Relaxed structures from a DFT study of In on Al's site at the threading edge (a-type) dislocation in AlN (P63mc)

They can include metastable forms and reference structures, such as a clean host or a free molecule. Learned potentials proposed many of the starting structures, and made any amorphous part.

The defect in the dipole's cell (Al339InN340), relaxed in r2SCAN:
680
Lattice="26.4386 0 -0.0002 1.6211 26.9622 -0.0001 0 0 9.9566" pbc="T T T"
Al 20.963 18.93 0.044
Al 18.073 19.34 0.004
N 8.988 9.063 1.821
N 22.213 16.205 1.843
N 18.906 0.21 1.898
N 22.18 0.174 1.899
N 25.472 0.256 1.897
N 2.358 0.418 1.896
N 15.592 0.368 1.9
N 5.682 0.589 1.898
N 12.272 0.562 1.9
N 8.977 0.661 1.9
N 20.56 2.832 1.895
N 23.8 2.84 1.895
N 0.63 2.933 1.896
N 17.311 2.912 1.897
N 3.945 3.098 1.897
N 14.012 3.081 1.899
N 7.307 3.303 1.901
N 10.659 3.297 1.902
N 19 5.525 1.893
N 22.183 5.484 1.891
N 25.374 5.524 1.892
N 2.159 5.644 1.897
N 15.793 5.646 1.898
N 5.453 5.86 1.905
N 12.512 5.862 1.906
N 8.984 6.249 1.932
N 20.659 8.19 1.884
N 23.725 8.182 1.883
N 17.615 8.292 1.885
N 26.78 8.274 1.883
N 3.34 8.462 1.88
N 14.63 8.479 1.882
N 6.215 8.749 1.856
N 11.76 8.756 1.857
N 22.197 10.878 1.875
N 25.185 10.933 1.875
N 19.216 10.96 1.878
N 1.691 11.122 1.877
N 16.28 11.156 1.881
N 4.595 11.372 1.872
N 13.378 11.389 1.873
N 7.49 11.622 1.858
N 10.484 11.627 1.858
N 20.727 13.607 1.868
N 23.68 13.58 1.864
N 17.822 13.836 1.88
N 26.595 13.78 1.872
N 3.063 14.026 1.875
N 14.909 14.055 1.879
N 5.991 14.239 1.871
N 8.986 14.315 1.869
N 11.981 14.251 1.872
N 25.077 16.416 1.862
N 19.355 16.498 1.879
N 1.529 16.685 1.875
N 16.445 16.728 1.882
N 4.473 16.882 1.876
N 13.496 16.904 1.879
N 7.473 16.986 1.876
N 10.495 16.993 1.877
N 20.963 19.125 1.865
N 23.53 19.058 1.851
N 26.336 19.331 1.869
N 18.088 19.383 1.889
N 2.858 19.513 1.878
N 15.1 19.548 1.883
N 5.9 19.631 1.881
N 8.978 19.679 1.882
N 12.054 19.651 1.884
N 23.977 21.81 1.905
N 27.344 22.041 1.894
N 16.981 22.11 1.903
N 4.161 22.208 1.89
N 7.37 22.307 1.89
N 10.558 22.327 1.891
N 13.748 22.262 1.894
N 22.155 24.46 1.908
N 25.492 24.529 1.901
N 18.807 24.611 1.905
N 2.396 24.713 1.895
N 15.479 24.815 1.898
N 5.698 24.875 1.894
N 12.208 24.945 1.896
N 8.962 24.963 1.895
N 20.357 21.85 2.09
Al 22.382 20.599 2.444
Al 18.922 2.019 2.474
Al 22.18 1.981 2.475
Al 25.45 2.055 2.475
Al 2.318 2.211 2.476
Al 15.631 2.171 2.475
Al 5.654 2.393 2.476
Al 12.305 2.37 2.476
Al 8.981 2.476 2.476
Al 20.582 4.63 2.477
Al 23.785 4.636 2.477
Al 0.571 4.726 2.478
Al 17.372 4.711 2.478
Al 3.844 4.886 2.48
Al 14.114 4.875 2.48
Al 7.204 5.095 2.5
Al 10.764 5.091 2.5
Al 19.104 7.321 2.481
Al 22.19 7.278 2.48
Al 25.282 7.318 2.48
Al 1.912 7.435 2.483
Al 16.051 7.441 2.483
Al 4.908 7.625 2.485
Al 13.065 7.63 2.485
Al 7.734 7.931 2.491
Al 10.244 7.934 2.492
Al 20.685 9.979 2.48
Al 23.707 9.97 2.479
Al 17.69 10.087 2.481
Al 26.713 10.066 2.479
Al 3.227 10.259 2.478
Al 14.748 10.28 2.479
Al 6.126 10.524 2.474
Al 11.85 10.533 2.475
Al 8.988 10.762 2.473
Al 19.217 12.742 2.48
Al 22.198 12.653 2.477
Al 25.188 12.712 2.476
Al 1.681 12.916 2.475
Al 16.298 12.956 2.479
Al 4.59 13.16 2.475
Al 13.386 13.178 2.477
Al 7.506 13.373 2.477
Al 10.469 13.378 2.478
Al 23.697 15.337 2.473
Al 20.714 15.369 2.479
Al 17.829 15.632 2.482
Al 26.598 15.567 2.473
Al 3.059 15.819 2.475
Al 14.917 15.85 2.479
Al 5.999 16.013 2.477
Al 11.973 16.026 2.479
Al 8.985 16.085 2.478
Al 22.226 17.926 2.468
Al 25.012 18.195 2.459
Al 19.45 18.294 2.49
Al 1.435 18.479 2.474
Al 16.539 18.526 2.48
Al 4.412 18.667 2.475
Al 13.548 18.69 2.478
Al 7.451 18.767 2.476
Al 10.508 18.774 2.477
Al 18.568 21.139 2.473
Al 25.77 21.062 2.454
Al 2.592 21.284 2.466
Al 15.311 21.33 2.467
Al 5.794 21.413 2.471
Al 12.132 21.436 2.473
Al 8.968 21.464 2.473
Al 23.842 23.616 2.466
Al 20.45 23.676 2.493
Al 27.213 23.824 2.469
Al 17.092 23.903 2.468
Al 4.085 23.993 2.471
Al 7.348 24.097 2.473
Al 10.579 24.119 2.474
Al 13.813 24.054 2.473
Al 22.158 26.288 2.473
Al 25.46 26.338 2.472
Al 18.841 26.425 2.466
Al 2.35 26.505 2.473
Al 15.517 26.617 2.473
Al 5.672 26.669 2.473
Al 12.227 26.747 2.474
Al 8.962 26.764 2.473
N 7.703 7.841 4.343
N 10.276 7.842 4.344
N 8.989 10.732 4.33
N 23.707 15.309 4.347
N 22.209 17.867 4.323
N 25.028 18.15 4.333
N 18.921 2.041 4.386
N 22.18 2 4.385
N 25.451 2.079 4.384
N 2.32 2.24 4.386
N 15.626 2.204 4.386
N 5.659 2.421 4.391
N 12.298 2.398 4.391
N 8.981 2.5 4.391
N 20.584 4.643 4.381
N 0.568 4.743 4.381
N 17.376 4.726 4.383
N 23.785 4.65 4.38
N 3.839 4.908 4.386
N 14.118 4.896 4.387
N 7.22 5.128 4.394
N 10.747 5.123 4.394
N 19.109 7.319 4.373
N 22.19 7.28 4.372
N 25.278 7.318 4.372
N 1.898 7.427 4.37
N 16.065 7.431 4.371
N 4.877 7.601 4.363
N 13.097 7.604 4.365
N 20.682 9.97 4.368
N 23.708 9.962 4.366
N 17.684 10.072 4.369
N 26.719 10.052 4.366
N 3.233 10.239 4.366
N 14.745 10.259 4.368
N 6.131 10.496 4.355
N 11.847 10.504 4.356
N 22.196 12.639 4.361
N 19.202 12.723 4.364
N 25.201 12.693 4.36
N 1.698 12.893 4.364
N 16.286 12.937 4.369
N 4.606 13.138 4.363
N 13.374 13.156 4.365
N 7.515 13.353 4.353
N 10.462 13.358 4.354
N 20.697 15.342 4.353
N 26.614 15.541 4.358
N 17.826 15.618 4.37
N 3.072 15.799 4.365
N 14.909 15.831 4.37
N 6.007 15.999 4.363
N 11.967 16.011 4.365
N 8.986 16.074 4.362
N 19.463 18.291 4.373
N 1.435 18.461 4.366
N 16.542 18.511 4.373
N 4.411 18.659 4.37
N 13.548 18.681 4.373
N 7.451 18.764 4.371
N 10.508 18.77 4.371
N 22.492 20.586 4.414
N 25.764 21.068 4.391
N 18.498 21.156 4.403
N 2.583 21.294 4.384
N 15.299 21.335 4.38
N 5.791 21.423 4.38
N 12.131 21.443 4.38
N 8.967 21.472 4.379
N 23.836 23.632 4.394
N 20.411 23.751 4.418
N 27.21 23.849 4.386
N 17.076 23.936 4.387
N 4.085 24.017 4.384
N 7.349 24.117 4.383
N 10.578 24.136 4.383
N 13.808 24.073 4.385
N 22.154 26.307 4.391
N 25.46 26.361 4.388
N 2.352 26.535 4.385
N 18.828 26.474 4.381
N 15.509 26.649 4.388
N 5.676 26.698 4.386
N 8.964 26.787 4.387
N 12.224 26.77 4.387
Al 5.44 5.868 4.94
Al 12.525 5.87 4.94
Al 8.984 6.306 4.861
Al 8.988 9.004 4.942
Al 23.518 18.974 4.945
Al 18.9 0.238 4.963
Al 22.179 0.196 4.961
Al 25.474 0.283 4.962
Al 2.36 0.449 4.962
Al 15.581 0.408 4.962
Al 5.684 0.614 4.961
Al 12.266 0.589 4.962
Al 8.976 0.682 4.961
Al 17.31 2.935 4.962
Al 20.561 2.851 4.963
Al 23.8 2.86 4.962
Al 0.63 2.958 4.961
Al 3.945 3.125 4.96
Al 14.01 3.108 4.96
Al 7.307 3.33 4.954
Al 10.657 3.323 4.954
Al 19.005 5.535 4.962
Al 22.184 5.495 4.962
Al 25.37 5.535 4.961
Al 2.149 5.656 4.957
Al 15.804 5.656 4.957
Al 20.66 8.187 4.966
Al 23.725 8.181 4.965
Al 17.618 8.284 4.967
Al 26.778 8.268 4.965
Al 3.334 8.447 4.965
Al 14.637 8.462 4.966
Al 6.219 8.714 4.956
Al 11.756 8.72 4.957
Al 19.208 10.945 4.969
Al 22.197 10.867 4.968
Al 25.192 10.92 4.967
Al 1.702 11.103 4.965
Al 16.271 11.138 4.967
Al 4.608 11.348 4.963
Al 13.366 11.365 4.965
Al 7.502 11.593 4.961
Al 10.473 11.597 4.962
Al 20.718 13.587 4.97
Al 23.688 13.56 4.967
Al 17.81 13.817 4.967
Al 26.611 13.757 4.964
Al 3.08 14.003 4.964
Al 14.894 14.033 4.967
Al 6.005 14.218 4.965
Al 11.968 14.23 4.966
Al 8.987 14.299 4.964
Al 22.211 16.174 4.964
Al 25.087 16.386 4.961
Al 19.359 16.483 4.969
Al 1.538 16.663 4.964
Al 16.438 16.71 4.971
Al 4.48 16.866 4.967
Al 13.489 16.887 4.97
Al 7.476 16.976 4.967
Al 10.493 16.982 4.968
Al 21.025 19.09 4.998
Al 26.31 19.302 4.968
Al 18.098 19.365 4.98
Al 2.847 19.503 4.969
Al 15.105 19.54 4.974
Al 5.896 19.629 4.968
Al 12.055 19.647 4.97
Al 8.977 19.678 4.968
Al 23.979 21.807 4.954
Al 16.924 22.143 4.972
Al 27.339 22.057 4.962
Al 4.158 22.223 4.965
Al 7.369 22.32 4.966
Al 10.557 22.338 4.966
Al 13.74 22.274 4.967
Al 22.154 24.484 4.969
Al 25.491 24.552 4.962
Al 2.396 24.741 4.964
Al 18.758 24.692 4.973
Al 15.466 24.848 4.967
Al 5.699 24.899 4.964
Al 8.962 24.983 4.964
Al 12.205 24.964 4.964
Al 20.034 22.048 5.073
N 6.215 8.749 6.835
N 11.76 8.757 6.836
N 8.988 9.063 6.799
N 4.595 11.371 6.85
N 7.49 11.622 6.836
N 10.484 11.627 6.837
N 20.727 13.608 6.847
N 23.681 13.578 6.842
N 5.991 14.238 6.849
N 8.986 14.315 6.848
N 22.213 16.199 6.821
N 25.084 16.406 6.841
N 23.562 19.008 6.813
N 18.902 0.211 6.88
N 22.179 0.173 6.874
N 25.471 0.254 6.875
N 2.358 0.418 6.874
N 15.583 0.384 6.876
N 5.682 0.59 6.876
N 12.268 0.567 6.878
N 8.976 0.662 6.878
N 20.561 2.832 6.873
N 23.8 2.84 6.872
N 0.63 2.933 6.874
N 17.31 2.914 6.875
N 3.945 3.098 6.876
N 14.009 3.086 6.877
N 7.306 3.303 6.879
N 10.658 3.299 6.88
N 19.001 5.526 6.871
N 22.183 5.484 6.869
N 25.374 5.524 6.87
N 2.159 5.644 6.875
N 15.793 5.647 6.877
N 5.453 5.86 6.883
N 12.511 5.864 6.885
N 8.984 6.25 6.91
N 20.659 8.19 6.862
N 23.725 8.182 6.861
N 17.615 8.293 6.863
N 26.78 8.274 6.861
N 3.34 8.461 6.858
N 14.63 8.479 6.86
N 22.197 10.878 6.853
N 25.185 10.932 6.853
N 19.216 10.96 6.856
N 1.692 11.12 6.855
N 16.281 11.158 6.858
N 13.378 11.389 6.851
N 17.824 13.84 6.857
N 26.597 13.776 6.851
N 3.064 14.025 6.854
N 14.909 14.055 6.856
N 11.981 14.25 6.851
N 19.363 16.514 6.856
N 1.531 16.684 6.854
N 16.443 16.728 6.858
N 4.474 16.882 6.854
N 13.496 16.903 6.857
N 7.473 16.986 6.854
N 10.495 16.992 6.855
N 20.992 19.188 6.862
N 26.342 19.327 6.85
N 18.073 19.382 6.851
N 2.862 19.514 6.856
N 5.902 19.631 6.859
N 15.094 19.55 6.863
N 8.977 19.679 6.86
N 12.051 19.651 6.861
N 23.994 21.796 6.874
N 20.113 21.973 6.895
N 27.351 22.042 6.87
N 16.917 22.129 6.868
N 4.163 22.209 6.868
N 7.37 22.308 6.868
N 10.554 22.328 6.868
N 13.733 22.265 6.87
N 22.154 24.459 6.877
N 25.49 24.524 6.879
N 2.396 24.713 6.873
N 18.759 24.664 6.875
N 15.466 24.826 6.877
N 5.698 24.875 6.872
N 12.204 24.947 6.875
N 8.96 24.964 6.873
Al 22.22 17.92 7.426
Al 25.033 18.175 7.449
Al 19.462 18.323 7.442
Al 22.541 20.524 7.367
Al 18.471 21.149 7.432
Al 25.79 21.061 7.428
Al 2.595 21.285 7.444
Al 5.795 21.413 7.449
Al 23.839 23.612 7.438
Al 20.404 23.735 7.425
Al 27.214 23.825 7.446
Al 4.085 23.993 7.449
Al 22.16 26.289 7.448
Al 25.459 26.337 7.448
Al 18.923 2.022 7.453
Al 22.18 1.981 7.452
Al 25.449 2.055 7.453
Al 2.318 2.211 7.454
Al 15.627 2.18 7.455
Al 5.654 2.393 7.454
Al 12.303 2.373 7.455
Al 8.98 2.477 7.454
Al 20.583 4.631 7.455
Al 23.786 4.636 7.455
Al 0.571 4.726 7.456
Al 17.372 4.713 7.456
Al 3.844 4.886 7.459
Al 14.113 4.878 7.459
Al 7.203 5.095 7.478
Al 10.762 5.092 7.478
Al 19.104 7.322 7.459
Al 22.19 7.279 7.458
Al 25.282 7.317 7.458
Al 1.912 7.435 7.461
Al 16.051 7.441 7.462
Al 4.909 7.625 7.463
Al 13.065 7.632 7.463
Al 7.734 7.931 7.469
Al 10.244 7.935 7.47
Al 20.684 9.979 7.458
Al 23.707 9.97 7.457
Al 17.69 10.088 7.459
Al 26.713 10.066 7.458
Al 3.227 10.258 7.456
Al 14.749 10.281 7.457
Al 6.126 10.524 7.452
Al 11.85 10.533 7.453
Al 8.988 10.762 7.451
Al 19.216 12.743 7.457
Al 22.197 12.653 7.454
Al 25.189 12.71 7.455
Al 1.683 12.914 7.454
Al 16.299 12.958 7.455
Al 4.591 13.16 7.453
Al 13.386 13.178 7.455
Al 7.506 13.373 7.456
Al 10.469 13.378 7.456
Al 23.699 15.334 7.451
Al 20.712 15.371 7.454
Al 17.834 15.639 7.453
Al 26.604 15.561 7.452
Al 3.061 15.818 7.454
Al 14.917 15.849 7.457
Al 5.999 16.013 7.456
Al 11.973 16.025 7.457
Al 8.985 16.085 7.456
Al 1.443 18.478 7.452
Al 16.534 18.523 7.458
Al 4.414 18.666 7.454
Al 13.545 18.689 7.456
Al 7.451 18.767 7.454
Al 10.507 18.774 7.455
Al 15.286 21.333 7.455
Al 12.125 21.436 7.452
Al 8.967 21.464 7.452
Al 17.073 23.914 7.451
Al 7.347 24.097 7.451
Al 10.576 24.119 7.452
Al 13.806 24.056 7.452
Al 18.825 26.449 7.458
Al 2.35 26.505 7.451
Al 15.511 26.624 7.452
Al 5.672 26.669 7.451
Al 12.225 26.749 7.452
Al 8.961 26.764 7.452
N 25.278 7.319 9.35
N 1.898 7.428 9.348
N 16.065 7.43 9.35
N 4.877 7.601 9.342
N 13.097 7.604 9.343
N 7.702 7.841 9.322
N 10.275 7.842 9.322
N 20.682 9.969 9.346
N 23.709 9.962 9.345
N 17.683 10.07 9.347
N 26.719 10.052 9.344
N 3.233 10.239 9.344
N 14.743 10.257 9.346
N 6.131 10.496 9.333
N 11.846 10.503 9.334
N 8.988 10.732 9.308
N 22.196 12.638 9.339
N 19.201 12.72 9.342
N 25.202 12.693 9.338
N 1.697 12.895 9.343
N 16.281 12.93 9.346
N 4.605 13.138 9.341
N 13.371 13.154 9.343
N 7.514 13.353 9.331
N 10.461 13.357 9.332
N 20.697 15.338 9.332
N 23.708 15.308 9.325
N 26.611 15.545 9.337
N 17.81 15.6 9.343
N 3.07 15.799 9.343
N 14.901 15.824 9.348
N 6.006 15.999 9.341
N 11.964 16.01 9.343
N 8.985 16.073 9.341
N 22.221 17.862 9.287
N 19.419 18.241 9.331
N 25.009 18.165 9.323
N 1.43 18.462 9.344
N 4.409 18.659 9.349
N 7.449 18.764 9.349
N 10.505 18.77 9.35
N 22.499 20.647 9.339
N 18.416 21.081 9.332
N 20.463 23.87 9.326
N 18.921 2.045 9.364
N 22.185 2.01 9.363
N 25.453 2.082 9.362
N 2.32 2.241 9.364
N 15.626 2.202 9.367
N 5.659 2.421 9.369
N 12.299 2.397 9.37
N 8.981 2.5 9.37
N 20.584 4.644 9.359
N 0.568 4.745 9.36
N 17.375 4.726 9.361
N 23.786 4.653 9.358
N 3.84 4.908 9.364
N 14.118 4.895 9.366
N 7.22 5.128 9.372
N 10.747 5.123 9.373
N 19.108 7.319 9.351
N 22.19 7.28 9.351
N 16.522 18.491 9.353
N 13.542 18.68 9.352
N 25.766 21.075 9.368
N 2.583 21.294 9.362
N 15.295 21.336 9.369
N 5.79 21.423 9.358
N 12.129 21.443 9.36
N 8.967 21.473 9.358
N 23.845 23.649 9.369
N 17.089 23.927 9.371
N 27.213 23.852 9.363
N 4.085 24.017 9.362
N 7.349 24.117 9.361
N 10.579 24.136 9.362
N 13.81 24.073 9.365
N 22.173 26.34 9.367
N 25.465 26.369 9.365
N 2.354 26.537 9.363
N 18.827 26.472 9.373
N 15.511 26.646 9.368
N 5.676 26.698 9.365
N 8.964 26.787 9.365
N 12.224 26.77 9.366
Al 8.984 6.305 9.84
Al 18.903 0.241 9.938
Al 22.188 0.21 9.941
Al 25.477 0.286 9.94
Al 2.361 0.449 9.941
Al 15.584 0.403 9.943
Al 5.684 0.615 9.94
Al 12.268 0.586 9.94
Al 8.977 0.681 9.939
Al 17.31 2.935 9.94
Al 20.562 2.853 9.94
Al 23.803 2.865 9.94
Al 0.631 2.959 9.939
Al 3.945 3.125 9.938
Al 14.01 3.107 9.939
Al 7.307 3.33 9.932
Al 10.658 3.322 9.932
Al 19.005 5.535 9.94
Al 22.184 5.495 9.941
Al 25.371 5.537 9.939
Al 2.15 5.657 9.935
Al 15.803 5.655 9.936
Al 5.44 5.869 9.918
Al 12.525 5.869 9.919
Al 20.659 8.187 9.944
Al 23.725 8.181 9.944
Al 17.618 8.284 9.945
Al 26.779 8.269 9.944
Al 3.334 8.447 9.943
Al 14.636 8.461 9.944
Al 6.219 8.714 9.934
Al 11.756 8.719 9.935
Al 8.988 9.003 9.921
Al 19.208 10.943 9.947
Al 22.197 10.867 9.946
Al 25.193 10.92 9.945
Al 1.702 11.104 9.944
Al 16.269 11.134 9.945
Al 4.608 11.349 9.942
Al 13.365 11.364 9.943
Al 7.502 11.593 9.94
Al 10.472 11.597 9.94
Al 20.717 13.582 9.948
Al 23.689 13.559 9.946
Al 17.804 13.806 9.945
Al 26.61 13.76 9.943
Al 3.08 14.004 9.943
Al 14.891 14.029 9.945
Al 6.005 14.218 9.943
Al 11.967 14.229 9.945
Al 8.986 14.299 9.942
Al 22.214 16.166 9.944
Al 19.337 16.447 9.947
Al 25.082 16.392 9.941
Al 1.536 16.664 9.944
Al 16.429 16.698 9.949
Al 4.479 16.866 9.946
Al 13.486 16.886 9.948
Al 7.475 16.976 9.945
Al 10.491 16.982 9.946
Al 26.305 19.306 9.948
Al 2.844 19.503 9.948
Al 5.895 19.629 9.947
Al 12.052 19.648 9.948
Al 8.975 19.679 9.947
In 20.428 21.816 9.893
Al 27.343 22.061 9.945
Al 4.158 22.224 9.944
Al 7.369 22.32 9.944
Al 10.556 22.338 9.945
Al 13.741 22.274 9.948
Al 22.169 24.529 9.941
Al 25.498 24.562 9.94
Al 2.398 24.743 9.942
Al 18.794 24.664 9.946
Al 15.476 24.841 9.943
Al 5.7 24.899 9.942
Al 8.962 24.983 9.942
Al 12.207 24.964 9.943
Al 23.495 18.995 9.951
Al 15.099 19.537 9.95
Al 24.011 21.838 9.953
Al 16.95 22.126 9.954
